Relaxed structures: Fm-3m Rb2PbCl6(100) on Pbca HfO2(010)

1 cell of Rb2PbCl6(100) on 2 of HfO2(010), with [01-1] along [10-1]; the film is strained by +2.8% and −0.7% in the plane and −0.9% along its normal. The learned potential PET-MAD placed the film on the substrate, for up to three pairs of terminations. DFT then relaxed up to 6 Å on each side of the interface, with the rest of the substrate held and the rest of the film rigid, and the same atoms of each slab alone.

The interface (30 Cl, 32 Hf, 64 O, 5 Pb and 10 Rb atoms), relaxed in r2SCAN+rVV10:
141
Lattice="5.037 5.2138 0 -5.037 5.2138 0 0 0 60.48" pbc="T T F"
O -2.98 3.417 7.173
O 2.057 3.417 7.173
O -0.464 4.408 7.176
O -0.464 9.621 7.176
Hf -1.346 2.945 8.182
Hf -3.865 4.876 8.181
Hf 1.172 4.876 8.181
Hf -1.346 8.159 8.182
O -0.033 1.41 8.99
O -2.551 6.411 8.989
O 2.486 6.411 8.989
O -0.033 6.624 8.99
O -2.48 3.921 9.602
O 0.038 3.901 9.602
O 2.557 3.921 9.602
O 0.038 9.114 9.602
Hf 1.271 2.375 10.437
Hf -1.247 5.445 10.437
Hf 3.79 5.445 10.437
Hf 1.271 7.589 10.437
O 0.634 0.657 11.38
O -1.885 1.951 11.381
O 0.634 5.871 11.38
O -1.885 7.165 11.381
O 0.655 3.249 12.196
O -1.864 4.573 12.195
O 3.173 4.573 12.195
O 0.655 8.463 12.196
Hf -1.23 2.79 13.137
Hf -3.749 5.031 13.137
Hf 1.288 5.031 13.137
Hf -1.23 8.004 13.137
O -0.012 1.242 14.051
O -0.012 6.456 14.051
O -2.531 6.579 14.051
O 2.506 6.579 14.051
O -2.506 3.849 14.519
O 2.531 3.849 14.519
O 0.012 3.972 14.519
O 0.012 9.185 14.519
Hf 1.23 2.424 15.433
Hf -1.288 5.397 15.433
Hf 3.749 5.397 15.433
Hf 1.23 7.638 15.433
O -0.662 1.962 16.367
O -3.181 5.859 16.367
O 1.856 5.859 16.367
O -0.662 7.176 16.367
O 1.856 3.252 17.186
O -0.662 4.569 17.186
O 4.375 4.569 17.186
O 1.856 8.466 17.186
Hf -1.288 2.79 18.12
Hf -3.807 5.031 18.12
Hf 1.23 5.031 18.12
Hf -1.288 8.004 18.12
O 0.012 1.365 19.034
O -2.506 6.456 19.034
O 2.531 6.456 19.034
O 0.012 6.579 19.034
O -0.012 3.849 19.503
O -2.531 3.972 19.503
O 2.506 3.972 19.503
O -0.012 9.063 19.503
Hf 1.288 2.424 20.417
Hf -1.23 5.397 20.417
Hf 3.807 5.397 20.417
Hf 1.288 7.638 20.417
O -1.83 1.978 21.331
O 0.664 5.849 21.347
O -4.369 5.852 21.355
O -1.867 7.17 21.367
O 0.644 3.255 22.16
O 3.155 4.544 22.172
O -1.863 4.574 22.173
O 0.664 8.469 22.179
Hf -1.229 2.851 23.111
Hf -3.726 5.024 23.11
Hf 1.255 4.968 23.108
Hf -1.257 8.025 23.12
O 0.024 6.476 23.939
O 2.549 6.542 23.863
O 0.046 1.321 23.971
O -2.477 6.527 24.04
O -0.011 9.253 24.479
O -2.515 3.827 24.568
O 2.494 3.806 24.574
O -0.015 3.991 24.553
Hf 1.193 7.552 25.249
Hf 3.687 5.515 25.259
Hf 1.2 2.237 25.475
Hf -1.232 5.578 25.538
O 2.083 6.14 26.299
O -0.434 7.206 26.318
O -0.375 1.51 26.45
O -2.872 6.051 26.485
Cl 0.084 4.262 27.674
Rb 3.004 7.164 28.587
Cl 2.838 4.44 30.253
Cl 0.295 7.032 30.348
Pb 0.334 4.519 30.413
Cl 0.399 1.991 30.615
Cl -2.178 4.512 30.564
Cl 0.466 4.624 32.947
Rb -2.112 7.154 32.93
Cl 0.341 9.723 32.931
Rb 2.894 7.151 33.027
Cl 0.387 1.871 35.468
Cl -2.128 4.529 35.47
Cl 2.885 4.537 35.47
Cl 0.373 7.192 35.47
Pb 0.379 9.746 35.469
Cl 0.378 4.532 37.967
Rb -2.142 7.142 37.982
Rb 2.895 7.14 37.981
Cl 0.378 9.747 37.996
Cl 0.373 1.978 40.496
Cl -2.152 4.537 40.495
Pb 0.379 4.532 40.494
Cl 2.909 4.529 40.496
Cl 0.387 7.085 40.494
Cl 0.378 4.533 43.021
Rb -2.142 7.14 43.007
Rb 2.896 7.142 43.008
Cl 0.378 9.745 42.992
Cl 0.387 1.871 45.519
Cl -2.128 4.529 45.521
Cl 2.885 4.537 45.52
Cl 0.373 7.192 45.521
Pb 0.379 9.746 45.519
Rb 2.896 7.135 47.988
Cl 0.383 4.534 48.075
Rb -2.141 7.143 48.079
Cl 0.376 9.745 48.054
Cl 0.391 1.986 50.556
Cl -2.156 4.48 50.575
Pb 0.378 4.529 50.609
Cl 2.909 4.576 50.586
Cl 0.368 7.07 50.563
Rb 2.897 7.141 52.606
Cl 0.372 4.524 53.163

The strained slab of Fm-3m Rb2PbCl6(100) alone (30 Cl, 5 Pb and 10 Rb atoms), relaxed in r2SCAN+rVV10:
45
Lattice="5.037 5.2138 0 -5.037 5.2138 0 0 0 38.4" pbc="T T F"
Cl 0.452 4.479 6.536
Rb 2.995 7.101 7.088
Cl -2.114 4.477 9.104
Pb 0.424 4.528 9.087
Cl 0.418 7.074 9.114
Cl 0.441 1.98 9.192
Cl 2.962 4.569 9.156
Cl 0.404 4.559 11.627
Rb -2.089 7.146 11.613
Cl 0.431 9.738 11.647
Rb 2.941 7.147 11.707
Cl 0.433 1.872 14.175
Cl -2.082 4.53 14.176
Cl 2.931 4.538 14.176
Cl 0.419 7.192 14.176
Pb 0.425 9.746 14.175
Cl 0.424 4.532 16.673
Rb -2.095 7.142 16.689
Rb 2.941 7.141 16.688
Cl 0.424 9.747 16.702
Cl 0.419 1.979 19.202
Cl -2.106 4.538 19.201
Pb 0.425 4.533 19.2
Cl 2.955 4.53 19.202
Cl 0.433 7.086 19.2
Cl 0.424 4.534 21.728
Rb -2.096 7.141 21.713
Rb 2.942 7.142 21.714
Cl 0.424 9.746 21.698
Cl 0.433 1.872 24.225
Cl -2.082 4.53 24.227
Cl 2.931 4.538 24.227
Cl 0.419 7.192 24.227
Pb 0.425 9.746 24.226
Rb 2.942 7.136 26.694
Cl 0.429 4.534 26.781
Rb -2.095 7.144 26.786
Cl 0.422 9.746 26.761
Cl 0.438 1.986 29.263
Cl -2.11 4.481 29.281
Pb 0.424 4.529 29.316
Cl 2.955 4.577 29.292
Cl 0.414 7.071 29.269
Rb 2.944 7.142 31.312
Cl 0.418 4.524 31.869
